Relaxed point defects in ScTaO4 (P21/c)

Each is one defect in a periodic cell, named by the atoms that it adds and removes. Nearby atoms may have rearranged, and its site needn't be the most stable one. Unless it was free, the lattice is the bulk crystal's, which may come from another functional.

N in place of one O atom (NO63Sc16Ta16, charge +1, atomic moments summing to 1.4 μB), loosely relaxed in r2SCAN:
96
Lattice="5.7243 -9.559 0.0136 -5.7243 -9.559 -0.0136 -4.5197 0 -10.4383" pbc="T T T"
O -9.476 -8.66 -9.977
O -3.765 -8.659 -9.954
O -3.765 -3.901 -9.967
O -3.757 -13.417 -9.919
O -6.556 -12.928 -9.906
O -0.826 -12.899 -9.886
O -6.555 -8.131 -9.903
O -0.824 -8.128 -9.909
Ta -5.444 -9.504 -9.156
Ta -5.463 -4.739 -9.167
Sc -2.525 -16.72 -9.126
Ta -5.468 -14.314 -9.142
Sc -2.511 -11.903 -9.113
Ta 0.281 -9.502 -9.132
Sc -2.516 -7.159 -9.146
Sc -2.537 -2.41 -9.146
O -6.97 -10.467 -8.457
O -1.232 -10.432 -8.408
O -6.966 -5.674 -8.43
O -1.245 -5.681 -8.404
O -4.239 -15.746 -8.273
O -4.244 -10.949 -8.271
O -4.241 -6.185 -8.273
O -4.247 -1.413 -8.287
O -5.411 -13.349 -7.398
O -5.426 -8.579 -7.393
O 0.327 -8.568 -7.387
O -5.418 -3.806 -7.398
O -2.694 -3.298 -7.254
O -2.664 -17.619 -7.211
O -2.684 -12.828 -7.237
O -2.684 -8.058 -7.248
Sc -7.164 -9.634 -6.628
Ta -4.204 -16.682 -6.52
Sc -1.416 -14.336 -6.538
Ta -4.201 -11.896 -6.53
Sc -1.391 -9.547 -6.516
Ta -4.191 -7.126 -6.547
Sc -1.401 -4.777 -6.519
Ta -4.223 -2.38 -6.549
O -3.102 -15.301 -5.769
O -3.092 -10.517 -5.769
O 2.617 -10.547 -5.783
O -0.164 -11.065 -5.691
O -5.886 -11.018 -5.7
O -5.892 -6.282 -5.694
O -0.158 -6.286 -5.694
O -3.107 -5.748 -5.742
O -4.365 -12.834 -4.75
O -1.435 -13.407 -4.682
O 1.362 -12.841 -4.73
O -1.437 -8.601 -4.673
O -4.383 -8.069 -4.739
O 1.365 -8.083 -4.736
O -1.41 -3.803 -4.695
N -1.421 -18.116 -4.596
Sc -3.144 -14.356 -3.932
Ta -0.351 -12.027 -3.929
Sc 2.453 -9.698 -3.928
Sc -3.125 -9.588 -3.92
Ta -0.333 -7.222 -3.913
Sc -3.07 -4.734 -3.904
Ta -0.31 -2.426 -3.914
Ta -5.868 -7.031 -3.849
O -1.816 -15.855 -3.236
O -1.855 -11.087 -3.204
O -1.832 -6.272 -3.197
O -1.84 -1.482 -3.219
O -4.841 -10.548 -3.055
O 0.884 -5.776 -3.052
O 0.97 -15.249 -3.006
O 0.834 -10.578 -3.015
O -0.26 -17.707 -2.203
O -0.274 -12.955 -2.167
O -0.281 -8.16 -2.166
O -0.279 -3.375 -2.174
O 2.435 -8.696 -2.055
O -3.278 -13.464 -2.038
O 2.467 -13.406 -1.996
O -3.279 -8.665 -2.036
Sc -1.984 -11.977 -1.308
Ta -4.772 -9.615 -1.302
Ta 0.928 -9.597 -1.277
Sc -1.997 -7.181 -1.311
Sc 3.728 -7.206 -1.327
Ta 0.936 -4.835 -1.304
Sc -1.976 -2.367 -1.301
Ta 0.97 -14.307 -1.208
O -3.686 -11 -0.559
O 2.041 -6.224 -0.556
O -0.738 -15.226 -0.489
O 2.037 -10.975 -0.528
O -0.761 -10.458 -0.48
O 4.976 -10.436 -0.475
O -3.681 -6.187 -0.54
O -0.76 -5.678 -0.487

N in place of one O atom (NO63Sc16Ta16, charge +3, atomic moments summing to 1.5 μB), loosely relaxed in r2SCAN:
96
Lattice="5.7243 -9.559 0.0136 -5.7243 -9.559 -0.0136 -4.5197 0 -10.4383" pbc="T T T"
O -3.713 -13.558 -9.969
O -3.716 -3.876 -9.963
O -6.512 -12.899 -9.91
O -3.748 -8.685 -9.948
O -6.548 -8.135 -9.87
O -0.78 -8.148 -9.865
O -0.752 -12.824 -9.844
Ta -5.461 -14.306 -9.124
Sc -2.567 -12.046 -9.142
Sc -8.223 -11.91 -9.143
Ta -5.413 -9.556 -9.116
Sc -2.517 -7.171 -9.139
Ta -5.35 -4.666 -9.141
Ta 0.113 -9.638 -9.014
Sc -7.972 -7.115 -8.815
O -1.357 -10.476 -8.354
O -6.958 -10.444 -8.414
O -1.229 -5.692 -8.411
O -6.928 -5.547 -8.407
O -4.187 -15.792 -8.278
O -4.255 -10.999 -8.279
O -4.231 -6.156 -8.276
O -4.224 -1.357 -8.26
O -5.391 -13.385 -7.395
O -5.424 -8.555 -7.397
O 0.298 -8.591 -7.389
O -5.36 -3.757 -7.371
O -2.649 -3.27 -7.251
O -2.704 -17.683 -7.174
O -2.682 -12.845 -7.229
O -2.693 -8.044 -7.243
Ta -4.213 -16.644 -6.501
Sc -1.351 -14.241 -6.482
Ta -4.193 -11.922 -6.498
Sc -7.099 -9.603 -6.507
Sc -1.436 -9.483 -6.469
Ta -4.205 -7.111 -6.53
Sc -1.417 -4.796 -6.534
Ta -4.134 -2.372 -6.485
O -3.067 -15.302 -5.775
O -3.097 -10.523 -5.777
O -5.897 -11.105 -5.704
O -0.159 -11.023 -5.718
O -5.902 -6.26 -5.723
O -0.16 -6.279 -5.694
O -3.106 -5.738 -5.747
O -3.07 -0.984 -5.73
O -4.385 -8.043 -4.76
O -4.379 -12.874 -4.746
O 1.353 -12.829 -4.705
O -7.172 -8.612 -4.696
O -1.423 -8.578 -4.668
O 1.354 -8.069 -4.718
O -1.472 -3.875 -4.665
O -1.423 -13.349 -4.632
Ta -0.382 -16.769 -3.976
Ta -0.353 -11.877 -4.002
Sc -3.106 -9.519 -3.976
Sc -3.112 -14.344 -3.911
Sc 2.597 -9.579 -3.891
Ta -0.294 -7.2 -3.91
Sc -3.144 -4.87 -3.873
Ta -0.378 -2.524 -3.946
O -1.857 -15.845 -3.188
O -1.856 -11.023 -3.206
O -4.797 -10.587 -3.151
O -1.82 -1.521 -3.165
O -1.835 -6.32 -3.149
O 0.88 -5.76 -3.052
O 0.848 -15.35 -3.008
O 0.881 -10.572 -3.026
O -0.313 -17.776 -2.237
O -0.329 -12.879 -2.151
O -0.244 -8.171 -2.164
O -0.277 -3.377 -2.157
O -3.252 -8.701 -2.074
O -3.293 -13.438 -2.016
O 2.448 -8.705 -1.999
O 2.436 -13.586 -1.891
Ta -4.819 -9.679 -1.532
Ta 0.689 -14.242 -1.407
Sc -2.067 -11.884 -1.312
Ta 0.956 -9.645 -1.264
Sc -1.863 -7.3 -1.3
Sc 3.722 -7.227 -1.296
Ta 0.944 -4.849 -1.299
Sc -2.002 -2.469 -1.305
O -0.808 -15.225 -0.51
O 2.057 -11.029 -0.521
O -3.711 -10.897 -0.514
O -0.764 -10.445 -0.483
O -4.043 -6.649 -0.521
O 2.02 -6.24 -0.55
O -0.794 -5.655 -0.463
O 5.114 -10.289 -0.378
N -4.691 -7.713 -0.208

N in place of one O atom (NO63Sc16Ta16, atomic moments summing to 0.7 μB), loosely relaxed in r2SCAN:
96
Lattice="5.7243 -9.559 0.0136 -5.7243 -9.559 -0.0136 -4.5197 0 -10.4383" pbc="T T T"
O -3.765 -13.446 -9.96
O -9.489 -8.661 -9.973
O -3.759 -8.658 -9.962
O -6.553 -12.904 -9.893
O -0.838 -12.91 -9.885
O -6.551 -8.127 -9.903
O -0.833 -8.128 -9.888
O -3.777 -3.858 -9.895
Ta -5.455 -14.294 -9.15
Sc -2.527 -16.714 -9.135
Sc -8.248 -11.922 -9.131
Sc -2.529 -11.937 -9.138
Ta -5.449 -9.504 -9.142
Ta 0.272 -9.512 -9.13
Sc -2.532 -7.155 -9.137
Ta -5.458 -4.734 -9.14
O -1.24 -10.453 -8.421
O -6.959 -10.438 -8.42
O -6.971 -5.671 -8.414
O -1.247 -5.666 -8.421
O -4.244 -15.738 -8.269
O -4.242 -10.961 -8.271
O -4.243 -6.18 -8.264
O -4.238 -1.39 -8.262
O -5.408 -13.356 -7.393
O -5.404 -8.568 -7.393
O 0.315 -8.57 -7.385
O -5.408 -3.785 -7.378
O -2.684 -8.06 -7.254
O -2.685 -17.617 -7.244
O -2.685 -12.844 -7.248
O -2.677 -3.273 -7.233
Ta -4.193 -16.677 -6.521
Sc -1.392 -14.331 -6.52
Ta -4.194 -11.914 -6.531
Sc -1.404 -9.56 -6.531
Sc -7.124 -9.541 -6.534
Ta -4.191 -7.125 -6.521
Sc -1.399 -4.77 -6.526
Ta -4.197 -2.345 -6.52
O -3.094 -15.302 -5.756
O -3.099 -10.536 -5.767
O -3.091 -5.744 -5.763
O -5.886 -11.057 -5.707
O -0.153 -11.049 -5.691
O 2.639 -10.522 -5.747
O -5.882 -6.279 -5.707
O -0.177 -6.293 -5.705
O -1.406 -13.368 -4.689
O -4.366 -12.849 -4.745
O 1.37 -12.838 -4.726
O -7.161 -8.598 -4.688
O -1.474 -8.645 -4.697
O -4.371 -8.071 -4.746
O 1.344 -8.083 -4.739
O -1.43 -3.825 -4.677
Ta -0.326 -16.778 -3.92
Sc -3.093 -14.321 -3.91
Ta -0.319 -11.988 -3.917
Sc -3.141 -9.59 -3.92
Sc 2.596 -9.578 -3.908
Ta -0.359 -7.259 -3.948
Sc -3.129 -4.795 -3.92
Ta -0.331 -2.431 -3.935
O -1.843 -15.842 -3.197
O -1.836 -11.064 -3.194
O -1.854 -6.298 -3.216
O -1.84 -1.51 -3.193
O 0.877 -15.329 -3.045
O -4.852 -10.561 -3.047
O 0.891 -10.551 -3.042
N 0.854 -5.788 -3.021
O -0.278 -17.721 -2.171
O -0.271 -12.936 -2.167
O -0.292 -8.186 -2.184
O -0.264 -3.406 -2.18
O 2.45 -13.458 -2.015
O -3.25 -13.424 -2.02
O -3.28 -8.673 -2.028
O 2.443 -8.669 -2.017
Sc -1.981 -16.75 -1.31
Ta 0.933 -14.385 -1.297
Sc -1.977 -11.947 -1.298
Ta -4.786 -9.604 -1.304
Ta 0.933 -9.605 -1.296
Sc -1.978 -7.168 -1.308
Ta 0.959 -4.768 -1.251
Sc -1.99 -2.406 -1.305
O -3.688 -6.211 -0.554
O 2.036 -6.203 -0.566
O -0.758 -15.236 -0.481
O -3.687 -10.987 -0.544
O 2.037 -10.994 -0.545
O -0.749 -10.451 -0.473
O 4.969 -10.46 -0.466
O -0.756 -5.667 -0.451

N in place of one O atom (NO63Sc16Ta16, charge +2, atomic moments summing to 0.7 μB), loosely relaxed in r2SCAN:
96
Lattice="5.7243 -9.559 0.0136 -5.7243 -9.559 -0.0136 -4.5197 0 -10.4383" pbc="T T T"
O -3.766 -13.457 -9.973
O -9.481 -8.654 -9.972
O -3.768 -8.657 -9.978
O -6.586 -12.911 -9.925
O -0.824 -12.914 -9.871
O -6.54 -8.148 -9.903
O -0.847 -8.107 -9.896
O -3.78 -3.844 -9.9
Ta -5.476 -14.271 -9.189
Sc -8.226 -7.176 -9.178
Sc -2.551 -7.131 -9.154
Sc -2.521 -11.973 -9.132
Sc -8.238 -11.879 -9.122
Ta -5.42 -9.545 -9.124
Ta 0.257 -9.481 -9.148
Ta -5.486 -4.742 -9.081
O -1.238 -10.454 -8.44
O -6.951 -10.44 -8.41
O -6.979 -5.683 -8.399
O -1.234 -5.678 -8.429
O -4.217 -15.728 -8.308
O -4.238 -10.979 -8.28
O -4.237 -1.378 -8.271
O -4.218 -6.141 -8.221
O -5.417 -13.367 -7.407
O -5.379 -8.57 -7.405
O 0.312 -8.556 -7.385
O -5.429 -3.775 -7.356
O -2.669 -17.606 -7.253
O -2.677 -8.059 -7.278
O -2.693 -12.868 -7.248
O -2.697 -3.294 -7.241
Ta -4.175 -16.633 -6.627
Sc -1.441 -9.595 -6.582
Sc -1.388 -14.345 -6.514
Ta -4.206 -11.946 -6.535
Sc -7.097 -9.524 -6.521
Ta -4.167 -7.133 -6.503
Sc -1.403 -4.793 -6.526
Ta -4.192 -2.307 -6.543
O -3.099 -10.559 -5.786
O -3.056 -0.969 -5.762
O -3.109 -15.301 -5.735
O -5.865 -11.054 -5.697
O -0.145 -11.02 -5.683
O -5.864 -6.277 -5.707
O -0.13 -6.339 -5.659
O -3.034 -5.801 -5.671
O 1.427 -8.151 -4.765
O -4.388 -8.097 -4.754
O -1.39 -13.358 -4.709
O -4.367 -12.874 -4.738
O 1.373 -12.824 -4.73
O -7.14 -8.603 -4.676
O -1.562 -8.605 -4.714
O -1.414 -3.809 -4.697
Ta -0.196 -7.524 -4.066
Sc -2.975 -14.247 -3.959
Ta -0.315 -16.769 -3.921
Ta -0.293 -11.946 -3.9
Sc -3.206 -9.633 -3.94
Sc 2.677 -9.635 -3.878
Sc -3.147 -4.669 -3.946
Ta -0.315 -2.431 -3.929
O -1.857 -15.836 -3.214
O -1.854 -11.075 -3.211
O -1.842 -1.543 -3.182
O 0.896 -10.556 -3.056
O -4.78 -5.785 -3.078
O -4.865 -10.547 -3.045
O -1.32 -5.976 -3.047
N 0.039 -5.794 -2.879
O -0.279 -17.7 -2.166
O -0.286 -12.957 -2.191
O -0.303 -8.242 -2.222
O -3.34 -13.513 -2.082
O -3.274 -8.645 -2.062
O -0.259 -3.337 -2.138
O 2.452 -13.446 -2.009
O 2.434 -8.676 -2.024
Ta 0.954 -14.408 -1.303
Sc -2.004 -11.961 -1.326
Ta -4.786 -9.575 -1.302
Ta 0.951 -9.631 -1.267
Sc 3.72 -7.178 -1.311
Sc -1.97 -2.401 -1.281
Sc -1.928 -7.248 -1.248
Ta 0.881 -4.714 -1.153
O -3.692 -10.986 -0.564
O -3.649 -6.226 -0.578
O 1.97 -6.209 -0.63
O -0.759 -15.235 -0.498
O 2.037 -11.008 -0.537
O -0.754 -10.474 -0.481
O 4.968 -10.428 -0.473
O -0.768 -5.687 -0.379

N in place of one O atom (NO63Sc16Ta16, charge -1), loosely relaxed in r2SCAN:
96
Lattice="5.7243 -9.559 0.0136 -5.7243 -9.559 -0.0136 -4.5197 0 -10.4383" pbc="T T T"
O -9.484 -8.669 -9.967
O -3.759 -8.662 -9.96
O -3.766 -3.885 -9.963
O -3.764 -13.438 -9.949
O -6.559 -12.908 -9.905
O -0.825 -12.911 -9.882
O -6.55 -8.125 -9.902
O -0.823 -8.127 -9.887
Ta -5.436 -14.281 -9.156
Sc -8.256 -11.929 -9.154
Sc -2.532 -16.711 -9.138
Sc -2.533 -11.946 -9.134
Ta -5.451 -9.509 -9.134
Ta 0.27 -9.513 -9.134
Sc -2.52 -7.155 -9.13
Ta -5.448 -4.743 -9.143
O -6.956 -10.457 -8.449
O -1.241 -10.446 -8.41
O -6.962 -5.673 -8.424
O -1.231 -5.662 -8.415
O -4.243 -15.735 -8.264
O -4.234 -10.959 -8.267
O -4.23 -6.173 -8.277
O -4.248 -1.405 -8.276
O -5.396 -13.345 -7.397
O -5.39 -8.563 -7.401
O 0.318 -8.573 -7.381
O -5.408 -3.795 -7.4
O -2.694 -17.626 -7.27
O -2.686 -3.281 -7.251
O -2.676 -12.844 -7.241
O -2.674 -8.049 -7.245
Ta -4.184 -16.691 -6.519
Sc -1.385 -14.331 -6.516
Ta -4.188 -11.909 -6.515
Sc -7.124 -9.546 -6.521
Sc -1.399 -9.54 -6.524
Ta -4.194 -7.113 -6.501
Sc -1.385 -4.762 -6.528
Ta -4.198 -2.349 -6.523
O -3.08 -15.313 -5.758
O -3.089 -10.519 -5.764
O 2.617 -10.538 -5.762
O -3.071 -5.73 -5.774
O -5.879 -11.078 -5.721
O -0.165 -11.057 -5.696
O -5.853 -6.251 -5.729
O -0.154 -6.271 -5.695
O -4.325 -8.045 -4.75
O -1.432 -13.375 -4.68
O -4.354 -12.847 -4.741
O 1.355 -12.845 -4.735
N -7.173 -8.618 -4.698
O -1.433 -8.597 -4.676
O 1.339 -8.071 -4.739
O -1.426 -3.819 -4.681
Ta -0.393 -16.86 -3.976
Sc -3.105 -14.366 -3.906
Ta -0.33 -11.993 -3.915
Sc -3.134 -9.568 -3.921
Sc 2.613 -9.57 -3.915
Ta -0.329 -7.216 -3.921
Sc -3.137 -4.795 -3.916
Ta -0.332 -2.435 -3.922
O -1.825 -15.808 -3.166
O -1.851 -11.065 -3.204
O -1.838 -6.277 -3.198
O -1.851 -1.53 -3.19
O -4.85 -10.539 -3.065
O 0.919 -15.293 -3.034
O 0.858 -10.56 -3.031
O 0.886 -5.773 -3.045
O -0.291 -12.933 -2.164
O -0.28 -8.156 -2.17
O -0.273 -3.383 -2.173
O -0.263 -17.703 -2.134
O -3.283 -13.446 -2.027
O 2.451 -13.439 -2.007
O -3.27 -8.677 -2.029
O 2.441 -8.668 -2.008
Sc -1.984 -16.734 -1.319
Ta 0.928 -14.404 -1.334
Sc -1.999 -11.947 -1.305
Ta -4.806 -9.583 -1.32
Ta 0.936 -9.608 -1.297
Sc -1.995 -7.181 -1.309
Ta 0.935 -4.827 -1.296
Sc -1.989 -2.409 -1.304
O -3.703 -10.986 -0.559
O -0.75 -15.234 -0.473
O 2.038 -10.989 -0.535
O 4.966 -10.454 -0.466
O -0.757 -10.449 -0.48
O -3.685 -6.207 -0.546
O 2.035 -6.205 -0.537
O -0.758 -5.675 -0.486
